Relaxed structures: amorphous Hf83Ti9Ta8 oxide

A learned potential made each cell by melting and quenching, and DFT then relaxed it at 0 K.

A cell of the glass, with its volume free (Hf27O65Ta2Ti3), relaxed in r2SCAN+rVV10:
97
Lattice="10.5861 0 0 0 10.5861 0 0 0 10.5861" pbc="T T T"
O 9.925 5.101 0.135
Hf 3.939 6.259 0.208
O 2.405 10.238 0.151
Ta 1.388 1.22 0.418
O 0.653 8.22 0.43
Hf 8.842 3.201 0.488
O 3.457 8.165 0.512
O 10.28 0.278 0.592
Hf 1.095 4.308 0.597
O 5.751 6.942 0.681
O 6.921 10.188 0.676
O 8.926 8.821 0.988
O 2.414 2.776 1.107
O 5.796 2.865 1.112
O 2.102 5.918 1.235
O 8.113 6.57 1.323
Hf 6.512 5.102 1.414
O 4.442 4.902 1.718
Hf 6.974 8.332 1.71
O 4.266 1.004 1.864
O 8.234 1.885 1.918
O 10.447 3.307 1.94
Hf 0.089 9.325 2.075
Hf 3.493 9.716 2.065
Hf 6.343 0.948 2.17
O 1.487 0.466 2.333
Hf 4.084 2.966 2.546
O 8.043 4.339 2.485
O 5.439 9.356 2.538
O 1.857 8.565 2.64
O 10.389 7.078 2.843
Hf 1.728 6.572 3.136
O 6.443 6.283 3.277
Hf 8.663 6.194 3.447
O 8.111 8.28 3.444
Hf 9.205 2.844 3.53
O 7.567 0.32 3.723
O 5.701 2.217 3.687
O 10.286 9.879 3.939
O 2.777 2.22 4.03
O 1.919 4.812 3.95
O 3.49 7.237 3.97
O 3.238 10.116 4.089
Ti 1.55 0.824 4.224
O 9.794 4.672 4.305
O 0.155 1.931 4.402
O 4.45 4.214 4.394
Hf 5.031 6.146 4.636
Ta 8.548 9.762 4.731
O 7.998 3.109 5.308
Hf 2.566 3.73 5.487
O 8.342 6.347 5.497
Hf 3.013 8.768 5.529
Hf 5.91 2.949 5.614
O 7.27 8.81 5.885
O 1.482 10.341 5.867
O 1.65 7.414 6.042
O 9.159 0.458 6.068
O 4.71 7.666 6.136
O 5.945 5.156 6.249
O 6.355 0.877 6.289
Hf 9.192 4.6 6.259
O 4.141 2.59 6.478
O 9.787 8.613 6.517
O 0.718 4.567 6.638
O 1.754 2.221 6.72
O 3.333 5.281 6.699
O 3.941 9.97 7.027
Hf 5.934 9.6 7.098
Ti 0.111 10.025 7.147
Hf 8.275 7.473 7.285
Hf 8.045 1.465 7.499
O 9.404 3.022 7.593
Hf 1.645 6.143 7.578
Hf 3.338 1.196 7.694
O 6.679 3.035 7.656
Hf 4.97 6.141 7.716
O 9.088 5.807 7.927
O 6.356 7.601 8.064
Hf 0.695 3 8.227
O 1.51 9.51 8.335
O 7.224 10.315 8.413
O 9.799 0.46 8.46
O 3.269 6.985 8.822
O 0.698 7.091 9.031
O 1.944 1.573 9.138
O 4.678 1.582 9.057
O 8.802 8.363 9.12
O 1.685 4.505 9.181
O 4.929 4.907 9.385
Hf 5.967 3.014 9.529
O 7.866 1.843 9.753
Ti 1.99 8.452 9.752
Hf 8.562 10.258 10.035
O 0.06 2.63 10.175
O 7.388 4.394 10.33
Hf 9.652 7.094 10.425

A cell of the glass, with its volume free (Hf27O68Ta4Ti2), relaxed in r2SCAN+rVV10:
101
Lattice="10.6711 0 0 0 10.6711 0 0 0 10.6711" pbc="T T T"
O 1.085 0.474 0.049
O 5.275 2.547 0.032
O 2.234 8.366 0.22
O 3.591 0.211 0.4
O 7.234 5.732 0.534
Hf 7.878 10.142 0.681
O 0.327 2.75 0.802
O 8.834 1.194 0.858
O 9.92 5.123 0.874
O 2.126 5.364 0.85
O 9.883 7.755 0.865
O 4.803 8.544 0.946
O 6.007 0.392 1.126
O 3.095 3.115 1.134
Hf 5.48 6.697 1.268
Hf 1.089 7.107 1.301
O 5.025 4.679 1.354
O 7.317 8.182 1.373
Hf 1.932 1.508 1.64
Hf 9.085 3.228 1.625
Hf 8.636 6.386 1.824
Ti 4.465 9.959 1.862
Hf 5.182 2.662 2.187
O 7.167 3.183 2.431
O 3.793 1.164 2.683
Hf 2.612 4.642 2.739
O 3.843 6.537 2.715
O 1.311 8.55 2.696
O 8.583 9.919 2.763
O 0.72 0.504 2.938
O 1.075 6.055 3.157
O 6.583 6.648 3.17
O 9.234 2.049 3.332
O 1.449 3.013 3.284
O 9.122 4.899 3.254
O 5.87 9.776 3.326
Ta 7.282 8.567 3.439
O 3.511 9.451 3.422
O 9.202 7.576 3.455
O 4.337 3.878 3.597
Hf 10.442 9.427 3.559
O 5.933 1.685 3.975
Hf 2.637 7.704 4.183
Ta 7.621 2.708 4.404
Hf 0.28 1.873 4.507
Hf 5.112 5.612 4.461
Hf 4.501 0.272 4.57
Hf 10.169 6.014 4.715
O 2.877 5.551 4.784
O 6.72 4.244 5
O 4.592 7.502 5.025
O 0.508 7.899 5.022
O 7.477 8.544 5.242
O 2.8 1.036 5.292
O 10.577 10.56 5.279
O 9.351 3.012 5.446
O 2.622 8.913 5.918
O 8.664 6.37 5.982
O 7.119 1.845 6.13
O 0.556 5.094 6.244
O 1.004 2.618 6.318
O 5.051 10.213 6.316
O 4.833 5.108 6.374
Hf 2.709 4.913 6.703
Hf 0.781 9.252 6.653
Hf 4.473 8.389 6.879
Ta 7.919 7.786 7.014
Hf 2.521 1.588 7.123
Hf 5.983 3.576 7.109
O 3.732 3.168 7.254
Hf 10.001 3.524 7.313
O 3.018 6.758 7.337
O 7.782 9.763 7.289
O 6.137 7.403 7.416
O 9.815 8.35 7.38
O 7.91 4.049 7.544
Ti 7.477 0.756 7.672
O 1.252 0.192 7.901
O 9.105 1.546 8.089
O 5.956 1.825 8.31
O 1.241 8.53 8.578
O 3.625 0.826 8.741
O 9.926 4.949 8.751
O 3.821 8.784 8.784
O 0.596 2.779 8.884
O 8.309 7.024 8.925
O 5.847 4.456 8.974
O 2.509 4.806 9.006
Hf 2.721 7.027 9.311
Hf 7.901 4.933 9.389
Hf 10.026 8.008 9.4
O 6.85 10.559 9.534
Hf 2.348 10.035 9.557
Ta 5.232 0.88 9.889
Hf 10.08 1.35 9.926
O 0.748 6.554 9.899
O 9.422 9.899 9.956
Hf 0.669 4.436 10.135
Hf 4.204 4.319 10.238
O 4.411 6.344 10.207
O 8.591 3.271 10.293

A cell of the glass, with its volume free (Hf27O65Ta2Ti3), relaxed in r2SCAN+rVV10:
97
Lattice="10.5276 0 0 0 10.5276 0 0 0 10.5276" pbc="T T T"
Hf 1.654 4.077 0.031
Hf 9.051 5.431 0.067
O 3.656 3.12 0.45
Hf 4.006 6.209 0.377
O 7.596 2.122 0.515
Hf 6.068 3.572 0.468
O 10.213 3.785 0.583
Hf 0.567 7.924 0.553
Hf 6.245 0.539 0.694
O 6.849 9.048 0.794
O 1.495 10.022 0.971
O 10.103 1.014 1.16
O 7.836 4.456 1.342
O 2.531 5.143 1.447
O 5.231 5.076 1.644
O 9.883 6.428 1.638
Hf 3.345 9.308 1.632
Hf 9.048 2.554 1.8
O 4.371 7.573 1.912
O 5.488 2.339 2.012
O 9.852 8.943 2.092
O 7.32 6.909 2.21
O 1.707 7.833 2.275
O 4.903 10.404 2.299
O 7.359 0.406 2.511
Hf 3.711 3.469 2.501
Hf 7.862 8.904 2.577
Hf 0.471 10.457 2.726
O 1.82 2.767 2.79
Hf 8.589 5.699 3.21
O 9.509 3.935 3.303
Hf 5.512 6.524 3.279
O 2.437 10.164 3.295
O 3.997 5.106 3.631
O 9.998 1.48 3.66
Ti 0.829 7.278 3.747
Hf 5.692 0.92 3.854
O 6.399 8.437 3.888
O 4.221 2.25 4.214
O 6.853 5.2 4.192
O 1.06 5.458 4.154
Hf 0.649 3.309 4.288
O 9.432 7.155 4.299
O 7.256 2.334 4.418
O 8.676 9.736 4.372
O 2.363 7.571 4.719
O 0.572 9.161 4.687
O 4.42 9.961 4.999
Hf 2.954 5.651 5.187
O 4.798 6.98 5.24
Hf 8.657 1.088 5.314
Ta 2.52 9.646 5.283
O 2.136 3.715 5.582
O 6.715 0.111 5.747
Ti 9.404 8.742 5.734
O 2.118 0.865 5.793
Hf 6.645 3.872 5.773
Hf 5.828 8.599 5.782
O 10.192 2.444 5.957
O 4.497 4.392 6.019
Hf 3.524 2.339 6.202
O 8.611 4.542 6.214
O 7.739 7.881 6.498
O 5.532 2.347 6.554
O 9.441 10.2 6.689
O 2.823 8.805 6.958
O 7.862 2.158 7.083
O 2.763 6.124 7.167
O 10.294 6.817 7.181
O 6.372 5.386 7.292
Hf 8.255 6.108 7.431
Hf 6.215 0.823 7.721
Ta 9.518 3.105 7.654
O 4.167 0.664 7.754
O 5.616 9.171 7.781
O 0.648 4.22 8.049
Hf 4.344 4.983 7.967
O 3.427 3.175 8.116
Ti 1.11 5.955 8.092
Hf 3.6 9.132 8.749
O 9.844 1.717 8.775
O 8.644 4.467 8.806
O 2.123 10.511 8.973
O 7.152 10.461 9.324
O 2.778 5.394 9.41
O 8.064 6.908 9.385
Hf 6.785 8.455 9.431
Hf 3.455 1.62 9.486
O 5.573 1.978 9.616
O 4.969 7.581 9.553
O 5.351 4.967 9.706
O 10.153 9.073 9.803
Hf 0.382 0.402 9.877
O 0.409 6.159 9.879
O 1.592 2.134 10.114
O 2.608 8.003 10.333
O 4.29 10.323 10.424

A cell of the glass, with its volume free (Hf27O68Ta4Ti2), relaxed in r2SCAN+rVV10:
101
Lattice="10.8179 0 0 0 10.8179 0 0 0 10.8179" pbc="T T T"
O 1.353 7.886 0.137
Hf 8.176 9.724 0.231
O 5.966 5.385 0.329
Hf 5.036 0.804 0.446
O 1.459 2.559 0.525
O 10.1 9.151 0.527
O 6.459 8.447 0.924
O 3.287 4.714 1.019
O 3.837 7.281 1.05
O 9.241 0.627 1.212
O 9.943 3.463 1.178
O 1.768 10.1 1.152
O 0.656 5.679 1.313
Hf 8.205 2.352 1.353
O 3.944 2.316 1.467
Hf 2.142 1.219 1.771
Hf 0.042 7.767 1.789
O 6.381 1.511 1.93
Hf 4.76 5.658 1.923
O 4.07 10.792 2.089
Hf 3.157 8.921 2.242
O 9.225 6.763 2.297
O 7.883 4.127 2.355
O 8.068 9.684 2.431
Hf 9.895 4.892 2.594
O 6.476 6.362 2.931
O 1.755 7.59 2.922
Ta 6.778 8.274 2.865
Ta 9.727 0.036 3.134
O 0.674 0.856 3.21
O 5.019 4.026 3.241
Hf 5.014 1.988 3.338
O 4.976 8.562 3.409
O 10.586 9.114 3.354
O 8.848 1.805 3.458
O 2.861 2.207 3.686
O 0.648 4.337 3.855
O 3.827 6.087 3.873
O 2.438 9.747 3.98
Hf 6.927 4.529 4.07
Hf 2.734 4.409 4.333
O 8.883 5.027 4.519
O 7.402 8.324 4.625
O 6.65 2.619 4.654
O 4.653 0.683 4.858
Hf 1.176 8.262 4.869
Hf 2.498 0.617 4.981
O 9.172 10.713 4.997
O 10.451 6.946 5.06
Hf 4.882 7.129 5.309
Hf 8.325 1.672 5.475
O 6.588 5.945 5.525
Hf 8.466 6.934 5.606
Hf 10.723 4.898 5.76
O 1.862 5.557 5.761
O 3.564 3.667 5.921
O 9.875 2.97 5.985
O 2.877 7.979 5.965
O 0.513 9.605 6.151
O 1.475 1.462 6.467
O 5.254 8.75 6.51
Ti 5.271 10.586 6.456
O 7.04 0.372 6.57
O 3.309 10.498 6.612
O 4.286 6.231 6.968
O 9.348 5.722 7.061
O 8.583 8.24 7.117
O 9.283 1.112 7.333
O 0.839 4.011 7.359
Hf 9.758 9.85 7.363
Ta 0.091 2.218 7.557
Hf 2.902 4.653 7.57
O 6.97 2.875 7.754
Ta 3.48 7.98 7.846
O 5.1 0.454 8.179
Hf 2.829 0.626 8.31
O 2.77 2.605 8.427
Hf 7.205 1.059 8.631
O 0.722 0.406 8.679
O 2.452 6.641 8.693
Hf 9.231 6.814 8.75
O 10.589 8.482 8.713
O 7.296 5.83 8.906
O 2.569 9.352 8.897
O 4.954 7.981 9.042
O 4.382 4.54 9.054
O 8.707 10.469 9.162
O 10.35 2.743 9.295
Hf 6.389 3.996 9.271
O 1.797 4.502 9.75
O 10.141 5.511 9.881
O 8.103 7.966 9.989
O 5.255 2.442 10.107
Hf 6.29 7.109 10.149
Hf 0.824 9.617 10.057
O 7.708 2.632 10.246
O 6.609 0.019 10.373
O 3.193 0.826 10.35
Hf 3.304 3.136 10.394
Ti 0.108 3.939 10.481
Hf 2.238 6.166 10.816
